Relaxed structures from a DFT study of an O vacancy near the interface of amorphous SiO2 on amorphous InGaZnO4

They can include metastable forms and reference structures, such as a clean host or a free molecule. Learned potentials proposed many of the starting structures, and made any amorphous part.

A reaction's end (Ga20H2In20O150Si35Zn20), relaxed in r2SCAN:
247
Lattice="11 0 0 0 11 0 0 0 26.3236" pbc="T T T"
O 6.866 4.514 0.044
O 4.73 10.248 0.032
Si 9.274 10.029 0.1
O 7.581 9.924 0.156
O 9.71 0.516 0.372
O 6.678 1.856 0.398
O 4.606 3.732 0.52
O 1.512 7.456 0.517
Zn 8.8 2.11 0.631
Zn 0.407 5.77 0.614
Ga 6.251 0.119 0.723
O 2.181 2.467 0.736
O 2.081 10.395 0.816
In 5.356 5.774 0.897
O 9.496 6.042 0.974
O 6.563 7.469 1.153
O 9.951 9.028 1.209
In 8.555 7.563 1.896
Ga 0.908 8.697 1.908
Zn 2.985 3.854 1.975
In 1.898 0.978 2.205
O 9.031 3.21 2.19
O 1.044 4.709 2.199
O 6.049 10.756 2.489
O 4.293 5.377 2.669
Zn 4.629 9.342 2.721
O 2.719 8.432 2.831
Ga 10.678 3.587 2.872
O 10.97 7.449 3.086
O 0.734 10.22 3.145
O 5.993 2.83 3.161
O 0.432 1.985 3.313
O 3.511 10.908 3.324
O 3.128 2.52 3.449
Zn 7.85 2.48 3.497
Zn 3.666 6.966 3.747
O 8.146 8.534 3.683
Ga 5.559 4.503 3.779
O 7.019 5.623 3.913
Zn 0.802 5.885 3.915
Zn 7.401 10.281 3.876
In 5.027 1.191 4.008
O 8.554 0.816 4.245
Ga 2.25 9.815 4.151
O 5.133 8.192 4.278
O 10.361 4.506 4.509
In 10.643 0.596 4.667
In 9.962 8.164 4.774
O 2.422 6.118 4.939
Zn 6.831 7.393 4.897
Ga 2.56 2.203 5.184
O 6.153 10.874 5.281
O 1.752 0.552 5.398
O 4.773 4.577 5.446
In 8.403 4.936 5.383
O 7.296 3.144 5.569
O 2.665 9.001 5.712
O 10.577 9.821 5.761
O 4.263 1.883 5.917
O 8.601 6.953 5.857
Zn 5.026 9.302 5.981
O 0.2 6.993 6.096
O 10.117 1.851 6.32
O 1.871 3.554 6.288
Zn 10.872 3.646 6.346
Ga 3.168 4.978 6.293
In 7.934 1.237 6.368
Ga 1.899 7.52 6.518
Ga 5.646 3.509 6.733
O 6.227 7.942 6.952
O 9.455 4.771 7.291
In 2.006 10.484 7.256
O 3.031 6.39 7.447
Ga 10.013 6.621 7.503
O 8.188 10.501 7.474
O 6.144 1.83 7.61
O 6.606 4.917 7.644
Zn 10.056 9.81 7.636
O 4.253 10.145 7.584
Ga 4.512 0.968 7.665
O 4.013 3.9 7.896
Ga 7.527 8.834 7.895
O 2.748 1.266 8.2
O 1.573 8.617 8.172
O 9.222 8.114 8.29
Zn 10.363 1.655 8.357
Ga 2.393 3.036 8.441
Zn 5.68 6.61 8.369
O 8.497 2.233 8.457
O 0.322 10.989 8.469
Ga 7.976 4.045 8.598
O 0.557 3.251 8.753
O 0.379 6.154 8.769
Ga 6.826 1.486 9.409
In 2.294 6.973 9.403
O 4.362 7.642 9.487
O 6.858 9.112 9.605
O 5.039 0.729 9.692
Ga 10.789 4.683 9.668
Zn 4.835 4.107 9.834
In 4.774 9.623 9.754
O 6.627 3.322 9.916
O 8.955 4.921 9.926
Zn 0.934 9.673 9.992
O 3.123 3.052 10.239
O 6.312 6.141 10.413
O 3.5 5.569 10.575
O 2.853 10.141 10.748
O 7.682 0.727 10.851
In 8.381 9.668 10.891
O 10.332 10.364 10.883
In 3.156 1.148 10.98
O 1.397 8.029 11.087
Ga 7.953 5.886 11.213
O 0.545 5.008 11.329
Ga 4.8 6.752 11.302
O 9.785 2.55 11.424
Zn 2.368 4.289 11.527
O 8.997 7.333 11.673
In 7.75 2.696 11.795
Ga 10.592 0.931 11.851
O 1.29 1.631 11.976
O 4.791 8.532 12.015
O 5.722 2.551 12.34
In 0.157 6.957 12.367
Zn 10.566 3.891 12.615
O 7.643 4.678 12.578
In 2.719 8.968 12.722
O 7.607 9.515 12.818
O 3.619 1.149 13.062
O 4.606 5.752 13.055
O 9.95 0.101 13.448
O 2.221 6.899 13.381
Si 5.129 1.573 13.527
O 2.485 4.2 13.456
Ga 5.791 9.229 13.498
O 5.952 0.169 13.636
Zn 8.543 7.945 13.558
Zn 7.931 0.247 13.713
O 10.27 5.556 13.666
O 10.429 8.442 13.75
O 1.396 10.199 13.766
In 5.997 4.256 13.898
Si 3.155 5.656 13.876
In 1.911 2.072 13.995
O 8.222 2.146 13.992
O 10.864 2.744 14.14
Si 10.867 9.941 14.191
O 6.68 7.8 14.398
O 4.122 9.226 14.479
O 5.13 2.565 14.777
Si 9.463 2.611 14.959
Si 9.777 5.503 15.206
O 8.685 6.705 15.434
O 9.068 4.087 15.508
O 6.382 5.351 15.532
O 3.481 5.677 15.459
Si 7.03 6.781 15.627
O 10.439 10.131 15.768
O 2.049 2.021 15.985
Si 4.099 9.705 16.043
O 9.711 1.644 16.221
O 0.046 5.685 16.171
O 5.431 10.598 16.254
O 2.779 10.531 16.424
O 7.941 10.793 16.49
Si 9.533 0.112 16.686
O 4.466 3.759 17.033
Si 3.656 5.132 16.979
Si 2.491 0.985 17.107
O 6.675 7.457 17.05
O 4.233 8.481 17.075
Si 6.542 0.2 17.241
O 6.353 1.8 17.397
O 2.162 4.924 17.577
Si 0.658 5.503 17.643
O 3.826 1.408 17.935
Si 4.985 2.53 17.91
O 4.487 6.135 17.946
Si 5.273 7.533 17.866
O 9.893 10.982 18.248
O 1.36 0.819 18.251
O 0.683 6.994 18.288
O 10.734 4.535 18.561
O 6.461 10.553 18.726
Si 0.039 0.713 19.138
O 5.712 8.108 19.327
O 5.283 3.058 19.418
O 10.512 2.149 19.64
O 2.658 8.2 19.612
Si 1.302 7.318 19.73
Si 5.881 9.627 19.908
Si 10.669 3.719 19.976
O 4.379 10.018 20.411
O 2.932 3.641 20.482
O 1.683 5.959 20.483
O 0.295 10.835 20.457
O 0.255 8.191 20.613
Si 4.535 3.735 20.664
O 9.309 4.181 20.791
O 4.929 5.308 20.805
Si 3.371 8.861 20.913
Si 1.627 4.429 21.056
O 6.781 9.766 21.236
Si 0.622 9.57 21.379
O 4.08 7.693 21.791
O 2.2 9.574 21.781
H 2.331 1.114 21.924
O 4.96 2.964 22.02
Si 4.903 6.328 22.053
O 1.796 1.806 22.327
Si 8.87 3.929 22.324
O 6.443 6.719 22.354
O 7.556 3.01 22.462
H 1.003 1.36 22.639
O 1.767 4.69 22.66
O 10.806 9.692 22.748
O 8.806 7.965 22.848
Si 6.766 10.33 22.774
O 6.104 0.805 22.885
Si 6.129 2.411 22.974
O 10.175 3.314 23.059
O 8.559 5.34 23.136
O 8.342 10.55 23.132
Si 7.773 6.791 23.231
O 4.25 5.515 23.317
Si 9.397 9.372 23.434
O 6.075 9.293 23.783
Si 2.786 5.017 23.858
O 5.818 2.9 24.493
Si 10.531 3.362 24.651
O 2.257 6.32 24.695
O 2.869 3.665 24.768
O 7.455 6.865 24.829
O 0.663 2.251 24.935
O 9.659 9.303 25.018
O 2.968 0.878 25.128
O 2.785 9.05 25.064
O 10.878 4.853 25.227
O 9.069 3.124 25.347
Si 2.214 2.32 25.434
In 8.666 5.234 25.629
In 6.11 8.43 25.62
Si 2.69 7.531 25.681
Si 3.12 10.43 25.894
Si 5.932 3.189 26.082
O 4.249 7.225 26.137

A reaction's end (Ga20H2In20O150Si35Zn20), relaxed in r2SCAN:
247
Lattice="11 0 0 0 11 0 0 0 26.3236" pbc="T T T"
O 6.941 4.58 0.049
O 4.422 7.462 0.098
Si 9.332 10.155 0.117
O 4.753 10.39 0.104
O 7.643 10.036 0.199
O 6.722 1.951 0.429
O 9.77 0.622 0.478
O 4.665 3.865 0.508
Zn 0.566 5.817 0.556
O 1.597 7.551 0.585
Ga 6.284 0.214 0.742
Zn 8.816 2.197 0.696
O 2.266 2.566 0.701
O 2.1 10.498 0.809
In 5.503 5.856 0.988
O 9.683 6.035 1.05
O 6.874 7.428 1.104
O 10.052 9.099 1.149
Ga 0.945 8.814 1.914
Zn 3.048 3.947 1.971
In 8.801 7.594 1.978
In 1.926 1.086 2.187
O 9.049 3.308 2.24
O 1.114 4.784 2.201
O 6.082 10.827 2.506
O 4.348 5.458 2.693
Zn 4.615 9.443 2.681
Ga 10.713 3.689 2.872
O 2.722 8.53 2.854
O 10.95 7.562 3.111
O 0.751 10.322 3.148
O 6.022 2.895 3.162
O 3.529 0 3.319
O 0.467 2.08 3.311
O 3.169 2.602 3.438
Zn 7.88 2.546 3.537
Zn 3.686 7.054 3.745
O 8.2 8.591 3.707
Ga 5.583 4.553 3.81
O 7.045 5.673 3.931
Zn 0.818 5.981 3.9
Zn 7.425 10.324 3.871
In 5.069 1.25 4.008
O 8.579 0.86 4.246
O 5.166 8.274 4.229
Ga 2.266 9.925 4.167
O 10.391 4.603 4.508
In 10.669 0.669 4.654
O 2.441 6.193 4.926
Zn 6.854 7.448 4.877
In 9.981 8.248 4.855
Ga 2.597 2.266 5.168
O 6.182 10.927 5.286
O 1.787 0.617 5.389
In 8.421 4.984 5.406
O 4.792 4.633 5.465
O 7.316 3.183 5.572
O 2.672 9.059 5.705
O 10.621 9.912 5.804
O 4.298 1.943 5.918
O 8.617 7.001 5.889
Zn 5.051 9.347 5.956
O 0.219 7.041 6.118
O 10.138 1.921 6.297
O 1.898 3.61 6.262
Zn 10.907 3.711 6.324
Ga 3.175 5.031 6.276
In 7.95 1.264 6.368
Ga 1.921 7.576 6.516
Ga 5.643 3.527 6.742
O 6.224 7.956 6.921
In 2.014 10.528 7.25
O 9.481 4.799 7.296
O 3.04 6.43 7.438
Ga 10.025 6.656 7.521
O 8.174 10.519 7.476
O 6.167 1.853 7.616
O 4.266 10.164 7.561
Ga 4.545 0.98 7.665
O 6.625 4.925 7.653
Zn 10.05 9.881 7.683
O 4.034 3.95 7.91
Ga 7.531 8.835 7.874
O 2.785 1.3 8.194
O 1.595 8.652 8.179
Zn 10.405 1.708 8.322
Zn 5.661 6.611 8.343
O 9.238 8.158 8.299
O 8.523 2.224 8.444
O 0.355 0.048 8.461
Ga 2.439 3.071 8.459
Ga 7.979 4.026 8.6
O 0.6 3.286 8.735
O 0.37 6.184 8.793
Ga 6.862 1.448 9.413
In 2.296 6.978 9.398
O 4.37 7.623 9.479
O 6.847 9.059 9.587
O 5.07 0.703 9.675
Ga 10.784 4.687 9.654
In 4.772 9.604 9.727
O 6.658 3.283 9.924
Zn 4.884 4.131 9.853
O 8.949 4.913 9.918
Zn 0.955 9.648 9.967
O 3.178 3.045 10.25
O 6.239 6.038 10.425
O 3.45 5.572 10.576
O 2.858 10.114 10.711
O 10.311 10.306 10.779
O 7.706 0.668 10.861
In 3.158 1.121 10.938
In 8.379 9.561 10.89
O 1.395 8.007 11.09
Ga 7.902 5.822 11.209
O 0.541 4.956 11.316
Ga 4.755 6.719 11.321
O 9.774 2.531 11.376
Zn 2.373 4.255 11.527
O 8.939 7.281 11.631
Ga 10.562 0.889 11.729
In 7.746 2.656 11.808
O 1.267 1.579 11.906
O 4.738 8.481 12.037
O 5.71 2.467 12.334
In 0.144 6.878 12.321
Zn 10.601 3.803 12.61
O 7.593 4.632 12.583
In 2.678 8.921 12.728
O 7.559 9.431 12.807
O 3.594 1.068 13.023
O 4.541 5.682 13.066
O 9.902 0.049 13.3
O 2.169 6.841 13.385
Si 5.094 1.497 13.519
O 2.424 4.133 13.453
Zn 8.496 7.856 13.534
Ga 5.733 9.165 13.524
O 5.913 0.091 13.636
Zn 7.89 0.197 13.604
O 10.244 5.473 13.623
O 10.397 8.383 13.606
O 1.341 10.18 13.735
In 5.926 4.181 13.875
Si 3.088 5.589 13.889
In 1.875 1.947 13.954
O 8.2 2.08 13.982
O 10.845 2.631 14.132
Si 10.791 9.885 14.058
O 6.596 7.703 14.364
O 4.043 9.165 14.514
O 5.077 2.492 14.764
Si 9.446 2.513 14.959
Si 9.75 5.441 15.162
O 8.621 6.624 15.34
O 9.103 4.004 15.51
O 6.347 5.24 15.518
O 3.398 5.609 15.476
Si 6.968 6.683 15.582
O 10.241 9.989 15.59
O 2.113 1.955 15.93
O 10.999 5.758 16.126
Si 4.012 9.641 16.084
O 9.655 1.494 16.196
O 5.309 10.586 16.252
O 2.692 10.45 16.517
O 7.812 10.719 16.503
Si 9.419 10.941 16.599
Si 3.54 5.065 17.002
O 6.625 7.354 17.007
Si 2.434 0.953 17.121
O 4.342 3.686 17.056
O 4.205 8.425 17.126
Si 6.425 0.144 17.257
O 6.254 1.744 17.431
O 2.031 4.891 17.588
Si 0.496 5.401 17.615
O 4.421 6.052 17.948
Si 5.248 7.429 17.861
O 3.727 1.38 18.028
Si 4.904 2.494 17.96
O 9.914 10.579 18.082
O 1.196 0.899 18.159
O 10.456 4.313 18.243
O 0.43 6.763 18.495
O 6.303 10.467 18.726
Si 10.883 0.511 18.981
O 9.968 1.82 19.294
O 5.761 7.96 19.315
O 5.308 3.094 19.424
Si 10.399 3.359 19.553
Si 5.723 9.497 19.876
H 0.782 3.215 19.95
Si 0.978 6.974 19.992
O 2.514 7.514 19.965
O 4.139 9.68 20.193
O 0.314 10.731 20.315
O 3.094 4.061 20.397
Si 4.666 3.847 20.686
O 9.358 3.94 20.684
O 0.875 5.515 20.721
O 0.101 8.114 20.739
O 5.261 5.326 20.996
Si 3.277 8.547 20.967
O 6.51 9.773 21.256
Si 1.898 4.441 21.412
Si 0.593 9.542 21.355
O 2.148 9.378 21.767
O 1.459 3.024 22.034
O 4.92 2.988 22.042
O 4.193 7.645 21.954
Si 8.884 3.905 22.224
Si 5.173 6.388 22.209
O 6.663 6.974 22.337
H 0.557 2.891 22.357
O 7.532 3.055 22.442
O 2.449 5.333 22.646
O 10.832 9.908 22.714
Si 6.697 10.35 22.769
O 6.078 0.842 22.915
O 8.686 5.387 22.889
O 9.04 8.03 22.866
Si 6.116 2.446 22.982
O 8.299 10.563 22.978
O 10.127 3.297 23.089
Si 8.011 6.843 23.17
Si 9.445 9.516 23.392
O 4.757 5.638 23.635
O 6.102 9.362 23.884
Si 3.229 5.156 24.026
O 5.861 2.94 24.51
Si 10.573 3.445 24.663
O 3.024 3.674 24.666
O 7.69 6.877 24.774
O 0.753 2.377 24.898
O 2.615 6.278 25.028
O 9.67 9.537 24.983
O 3.005 0.939 25.094
O 10.941 4.964 25.145
O 2.892 9.099 25.129
Si 2.302 2.399 25.402
O 9.156 3.219 25.431
In 8.76 5.317 25.727
In 6.342 8.447 25.657
Si 2.876 7.64 25.867
Si 3.176 10.522 25.91
Si 5.985 3.276 26.086

A reaction's end (Ga20H2In20O150Si35Zn20), relaxed in r2SCAN:
247
Lattice="11 0 0 0 11 0 0 0 26.3236" pbc="T T T"
O 6.867 4.514 0.045
O 4.73 10.248 0.033
Si 9.274 10.029 0.1
O 7.581 9.924 0.156
O 9.71 0.516 0.373
O 6.678 1.856 0.397
O 4.607 3.732 0.52
O 1.512 7.456 0.517
Zn 8.8 2.11 0.631
Zn 0.407 5.769 0.614
Ga 6.251 0.119 0.723
O 2.182 2.467 0.736
O 2.081 10.395 0.816
In 5.356 5.774 0.898
O 9.496 6.042 0.974
O 6.563 7.469 1.154
O 9.952 9.028 1.209
In 8.555 7.563 1.896
Ga 0.908 8.697 1.908
Zn 2.985 3.854 1.975
In 1.898 0.978 2.205
O 9.031 3.21 2.191
O 1.044 4.709 2.199
O 6.049 10.755 2.489
O 4.293 5.376 2.669
Zn 4.629 9.342 2.721
O 2.719 8.432 2.831
Ga 10.677 3.587 2.872
O 10.97 7.449 3.087
O 0.733 10.22 3.145
O 5.993 2.829 3.161
O 0.432 1.984 3.313
O 3.511 10.907 3.324
O 3.128 2.52 3.45
Zn 7.85 2.479 3.498
Zn 3.666 6.966 3.747
O 8.146 8.534 3.683
Ga 5.559 4.503 3.78
O 7.019 5.623 3.913
Zn 0.802 5.884 3.915
Zn 7.401 10.281 3.876
In 5.027 1.191 4.008
O 8.554 0.816 4.246
Ga 2.25 9.815 4.151
O 5.133 8.191 4.278
O 10.361 4.506 4.509
In 10.643 0.595 4.668
In 9.962 8.164 4.774
O 2.422 6.117 4.939
Zn 6.831 7.393 4.897
Ga 2.56 2.203 5.185
O 6.153 10.873 5.281
O 1.752 0.552 5.398
O 4.773 4.576 5.446
In 8.403 4.936 5.383
O 7.296 3.144 5.57
O 2.665 9 5.712
O 10.577 9.821 5.761
O 4.263 1.883 5.918
O 8.601 6.953 5.857
Zn 5.026 9.302 5.982
O 0.199 6.993 6.096
O 10.117 1.851 6.32
O 1.871 3.554 6.288
Zn 10.872 3.646 6.346
Ga 3.168 4.977 6.293
In 7.934 1.237 6.369
Ga 1.899 7.52 6.518
Ga 5.646 3.508 6.734
O 6.226 7.942 6.952
O 9.455 4.771 7.291
In 2.006 10.484 7.257
O 3.031 6.39 7.447
Ga 10.013 6.621 7.503
O 8.188 10.501 7.474
O 6.144 1.829 7.611
O 6.607 4.916 7.644
Zn 10.056 9.81 7.636
O 4.253 10.145 7.584
Ga 4.512 0.967 7.666
O 4.013 3.9 7.897
Ga 7.527 8.833 7.895
O 2.748 1.265 8.201
O 1.572 8.617 8.173
O 9.222 8.114 8.29
Zn 10.363 1.654 8.358
Ga 2.393 3.036 8.441
Zn 5.68 6.609 8.37
O 8.497 2.233 8.458
O 0.322 10.988 8.469
Ga 7.976 4.045 8.599
O 0.557 3.251 8.753
O 0.379 6.154 8.769
Ga 6.826 1.486 9.409
In 2.294 6.973 9.403
O 4.362 7.641 9.487
O 6.858 9.111 9.606
O 5.039 0.729 9.692
Ga 10.789 4.683 9.669
Zn 4.835 4.107 9.834
In 4.774 9.622 9.755
O 6.627 3.322 9.916
O 8.955 4.921 9.927
Zn 0.934 9.672 9.992
O 3.123 3.052 10.239
O 6.312 6.141 10.413
O 3.5 5.569 10.575
O 2.853 10.141 10.748
O 7.682 0.727 10.851
In 8.381 9.668 10.892
O 10.332 10.363 10.883
In 3.156 1.148 10.981
O 1.396 8.029 11.087
Ga 7.953 5.885 11.214
O 0.544 5.008 11.33
Ga 4.8 6.751 11.303
O 9.785 2.549 11.424
Zn 2.368 4.288 11.527
O 8.997 7.333 11.674
In 7.75 2.695 11.795
Ga 10.592 0.931 11.851
O 1.29 1.631 11.977
O 4.791 8.531 12.015
O 5.721 2.551 12.341
In 0.157 6.957 12.368
Zn 10.565 3.89 12.615
O 7.643 4.678 12.578
In 2.719 8.967 12.723
O 7.607 9.515 12.818
O 3.619 1.149 13.062
O 4.606 5.751 13.056
O 9.95 0.101 13.448
O 2.221 6.899 13.382
Si 5.129 1.573 13.527
O 2.485 4.2 13.457
Ga 5.791 9.229 13.498
O 5.952 0.169 13.636
Zn 8.543 7.944 13.558
Zn 7.931 0.247 13.713
O 10.27 5.556 13.666
O 10.429 8.441 13.75
O 1.396 10.198 13.766
In 5.997 4.256 13.898
Si 3.155 5.656 13.876
In 1.911 2.073 13.995
O 8.222 2.146 13.993
O 10.863 2.744 14.14
Si 10.867 9.941 14.191
O 6.681 7.8 14.398
O 4.122 9.226 14.479
O 5.13 2.565 14.778
Si 9.463 2.61 14.959
Si 9.777 5.502 15.207
O 8.685 6.705 15.435
O 9.067 4.087 15.508
O 6.382 5.351 15.533
O 3.481 5.677 15.46
Si 7.031 6.781 15.628
O 10.439 10.131 15.769
O 2.05 2.022 15.985
Si 4.099 9.705 16.044
O 9.711 1.644 16.222
O 0.047 5.684 16.172
O 5.431 10.598 16.255
O 2.779 10.532 16.425
O 7.942 10.793 16.491
Si 9.533 0.112 16.687
O 4.467 3.759 17.033
Si 3.657 5.132 16.979
Si 2.491 0.986 17.107
O 6.674 7.457 17.051
O 4.233 8.482 17.076
Si 6.542 0.2 17.241
O 6.353 1.8 17.397
O 2.162 4.923 17.578
Si 0.658 5.502 17.643
O 3.826 1.408 17.934
Si 4.986 2.53 17.91
O 4.487 6.135 17.947
Si 5.273 7.534 17.867
O 9.894 10.982 18.248
O 1.36 0.82 18.251
O 0.683 6.993 18.288
O 10.734 4.535 18.561
O 6.46 10.554 18.727
Si 0.039 0.713 19.138
O 5.712 8.109 19.328
O 5.283 3.058 19.418
O 10.512 2.148 19.642
O 2.658 8.199 19.613
Si 1.302 7.317 19.731
Si 5.88 9.628 19.909
Si 10.669 3.719 19.976
O 4.378 10.018 20.412
O 2.932 3.64 20.482
O 1.681 5.958 20.484
O 0.298 10.835 20.458
O 0.254 8.191 20.613
Si 4.535 3.735 20.664
O 9.309 4.181 20.792
O 4.929 5.308 20.805
Si 3.371 8.86 20.914
Si 1.627 4.428 21.056
O 6.78 9.767 21.237
Si 0.622 9.57 21.379
O 4.08 7.693 21.792
O 2.199 9.572 21.782
H 2.338 1.12 21.921
O 4.96 2.963 22.02
Si 4.903 6.327 22.053
O 1.799 1.809 22.325
Si 8.87 3.928 22.324
O 6.443 6.718 22.354
O 7.556 3.009 22.462
H 1.01 1.357 22.639
O 1.767 4.689 22.661
O 10.805 9.692 22.748
O 8.806 7.964 22.849
Si 6.765 10.33 22.775
O 6.103 0.805 22.887
Si 6.129 2.411 22.975
O 10.175 3.313 23.059
O 8.559 5.34 23.137
O 8.342 10.55 23.133
Si 7.773 6.791 23.232
O 4.25 5.515 23.317
Si 9.396 9.372 23.434
O 6.075 9.293 23.783
Si 2.786 5.016 23.859
O 5.819 2.901 24.493
Si 10.532 3.362 24.651
O 2.257 6.319 24.695
O 2.87 3.664 24.769
O 7.455 6.864 24.829
O 0.664 2.251 24.936
O 9.659 9.303 25.018
O 2.969 0.877 25.129
O 2.785 9.049 25.065
O 10.878 4.853 25.227
O 9.069 3.123 25.347
Si 2.215 2.32 25.435
In 8.666 5.233 25.629
In 6.11 8.43 25.62
Si 2.69 7.531 25.682
Si 3.12 10.43 25.894
Si 5.933 3.189 26.082
O 4.249 7.225 26.138

A reaction's end (Ga20H2In20O150Si35Zn20), relaxed in r2SCAN:
247
Lattice="11 0 0 0 11 0 0 0 26.3236" pbc="T T T"
O 6.94 4.582 0.015
O 4.418 7.464 0.111
Si 9.333 10.151 0.121
O 4.759 10.394 0.1
O 7.643 10.034 0.194
O 6.729 1.954 0.432
O 9.77 0.613 0.504
O 4.671 3.864 0.524
Zn 0.569 5.792 0.502
O 1.589 7.549 0.583
Ga 6.289 0.217 0.741
Zn 8.834 2.202 0.689
O 2.265 2.561 0.699
O 2.108 10.501 0.808
In 5.512 5.853 0.987
O 9.69 6.031 0.997
O 6.869 7.431 1.113
O 10.051 9.086 1.143
Ga 0.936 8.801 1.914
Zn 3.051 3.942 1.964
In 8.808 7.571 1.962
In 1.926 1.082 2.184
O 9.049 3.31 2.24
O 1.112 4.782 2.179
O 6.083 10.822 2.504
O 4.35 5.457 2.693
Zn 4.614 9.438 2.676
Ga 10.718 3.686 2.861
O 2.718 8.522 2.854
O 10.942 7.548 3.104
O 0.749 10.313 3.145
O 6.023 2.887 3.165
O 0.468 2.077 3.309
O 3.529 10.993 3.32
O 3.169 2.599 3.436
Zn 7.881 2.538 3.529
Zn 3.688 7.049 3.742
O 8.203 8.579 3.693
Ga 5.582 4.547 3.807
O 7.046 5.665 3.925
Zn 0.829 5.974 3.877
Zn 7.429 10.314 3.863
In 5.07 1.242 4.007
O 8.579 0.854 4.241
O 5.166 8.271 4.229
Ga 2.265 9.917 4.163
O 10.399 4.601 4.501
In 10.668 0.664 4.648
In 9.978 8.239 4.848
O 2.438 6.188 4.923
Zn 6.856 7.443 4.864
Ga 2.597 2.26 5.164
O 6.19 10.921 5.285
O 1.784 0.612 5.387
In 8.427 4.978 5.396
O 4.793 4.628 5.464
O 7.317 3.181 5.574
O 2.669 9.055 5.705
O 10.61 9.907 5.797
O 4.297 1.936 5.916
O 8.614 6.995 5.884
Zn 5.055 9.343 5.954
O 0.217 7.042 6.12
O 10.137 1.918 6.292
O 1.899 3.603 6.264
Zn 10.909 3.708 6.314
Ga 3.174 5.026 6.273
In 7.949 1.259 6.362
Ga 1.92 7.571 6.514
Ga 5.647 3.526 6.74
O 6.225 7.953 6.921
In 2.016 10.525 7.248
O 9.482 4.795 7.292
O 3.038 6.425 7.436
Ga 10.025 6.652 7.521
O 8.173 10.52 7.484
O 6.168 1.851 7.615
O 4.269 10.162 7.559
Ga 4.546 0.978 7.662
O 6.623 4.923 7.658
Zn 10.05 9.877 7.676
O 4.035 3.945 7.91
Ga 7.532 8.833 7.871
O 2.787 1.295 8.197
O 1.599 8.65 8.181
Zn 10.407 1.706 8.314
Zn 5.663 6.61 8.341
O 9.238 8.155 8.297
O 8.526 2.222 8.444
O 0.355 0.044 8.456
Ga 2.44 3.066 8.457
Ga 7.984 4.025 8.595
O 0.602 3.281 8.74
O 0.37 6.18 8.795
Ga 6.868 1.446 9.41
In 2.297 6.976 9.398
O 4.372 7.621 9.481
O 6.848 9.055 9.585
O 5.075 0.7 9.675
Ga 10.786 4.683 9.658
In 4.774 9.603 9.722
Zn 4.886 4.128 9.849
O 6.661 3.281 9.924
O 8.951 4.909 9.918
Zn 0.959 9.646 9.964
O 3.18 3.043 10.249
O 6.244 6.039 10.429
O 3.453 5.571 10.577
O 2.863 10.113 10.715
O 10.317 10.305 10.78
O 7.711 0.669 10.863
In 3.167 1.121 10.938
In 8.385 9.56 10.88
O 1.397 8.005 11.093
Ga 7.908 5.822 11.207
O 0.54 4.955 11.322
Ga 4.758 6.718 11.321
O 9.78 2.532 11.383
Zn 2.374 4.254 11.525
O 8.949 7.276 11.635
Ga 10.567 0.889 11.729
In 7.75 2.661 11.802
O 1.273 1.575 11.908
O 4.739 8.478 12.044
O 5.717 2.47 12.337
In 0.148 6.877 12.328
Zn 10.6 3.806 12.62
O 7.605 4.635 12.587
In 2.681 8.922 12.729
O 7.559 9.428 12.794
O 3.602 1.073 13.026
O 4.549 5.681 13.066
O 9.908 0.048 13.302
O 2.176 6.841 13.388
Si 5.103 1.5 13.521
O 2.429 4.134 13.452
Zn 8.5 7.859 13.533
Ga 5.737 9.168 13.525
O 5.92 0.092 13.638
Zn 7.895 0.201 13.573
O 10.261 5.473 13.645
O 10.399 8.382 13.615
O 1.344 10.177 13.746
In 1.879 1.951 13.95
In 5.938 4.184 13.878
Si 3.095 5.588 13.886
O 8.203 2.078 13.981
O 10.847 2.629 14.14
Si 10.793 9.884 14.065
O 6.612 7.716 14.374
O 4.049 9.175 14.521
O 5.093 2.494 14.768
Si 9.445 2.508 14.962
Si 9.753 5.434 15.18
O 8.63 6.622 15.356
O 9.098 3.998 15.519
O 6.348 5.253 15.521
O 3.406 5.606 15.474
Si 6.977 6.691 15.591
O 10.235 9.99 15.596
O 2.131 1.968 15.924
Si 4.015 9.653 16.089
O 9.65 1.492 16.204
O 10.992 5.728 16.164
O 5.307 10.605 16.261
O 2.691 10.46 16.526
O 7.813 10.715 16.54
Si 9.419 10.941 16.61
Si 3.559 5.066 16.998
O 6.631 7.363 17.015
Si 2.439 0.968 17.118
O 4.367 3.691 17.057
O 4.209 8.437 17.131
Si 6.422 0.149 17.277
O 6.261 1.749 17.462
O 2.056 4.883 17.593
Si 0.523 5.382 17.641
O 4.427 6.06 17.946
Si 5.251 7.438 17.865
O 3.726 1.39 18.034
Si 4.906 2.5 17.976
O 9.931 10.587 18.093
O 1.194 0.942 18.152
O 10.527 4.276 18.309
O 0.448 6.747 18.514
O 6.281 10.469 18.742
Si 10.898 0.525 18.983
O 9.977 1.821 19.334
O 5.75 7.961 19.325
O 5.274 3.099 19.449
Si 10.36 3.363 19.631
Si 5.711 9.495 19.892
Si 0.973 6.983 20.014
O 2.514 7.506 20.005
H 0.702 3.211 20.176
O 4.128 9.679 20.222
O 0.366 10.764 20.319
O 3.027 4.037 20.395
Si 4.605 3.841 20.704
O 9.265 3.963 20.682
O 0.089 8.142 20.721
O 0.847 5.54 20.774
O 5.189 5.322 21.022
Si 3.274 8.546 21.005
O 6.51 9.765 21.264
Si 0.591 9.556 21.358
Si 1.885 4.478 21.453
O 2.136 9.374 21.797
H 0.943 2.461 21.961
O 4.195 7.659 21.996
O 4.837 2.977 22.061
Si 8.828 3.899 22.24
Si 5.158 6.384 22.237
O 1.466 3.177 22.315
O 6.66 6.953 22.322
O 7.44 3.096 22.426
O 2.518 5.375 22.637
O 10.802 9.936 22.695
Si 6.677 10.352 22.777
O 6.043 0.84 22.897
O 8.676 5.386 22.924
O 9.024 8.043 22.861
Si 6.056 2.444 22.983
O 8.276 10.577 22.998
O 10.037 3.227 23.067
Si 7.999 6.85 23.174
Si 9.427 9.528 23.393
O 4.777 5.646 23.68
O 6.084 9.36 23.887
Si 3.241 5.163 24.047
O 5.817 2.913 24.52
Si 10.572 3.414 24.599
O 3.014 3.687 24.684
O 7.681 6.895 24.777
O 0.742 2.346 24.901
O 2.609 6.283 25.038
O 9.677 9.549 24.979
O 3.008 0.942 25.086
O 10.95 4.943 25.073
O 2.895 9.101 25.131
Si 2.289 2.396 25.399
O 9.176 3.211 25.432
In 8.769 5.299 25.675
In 6.333 8.45 25.665
Si 2.873 7.646 25.877
Si 3.181 10.527 25.907
Si 5.982 3.272 26.087
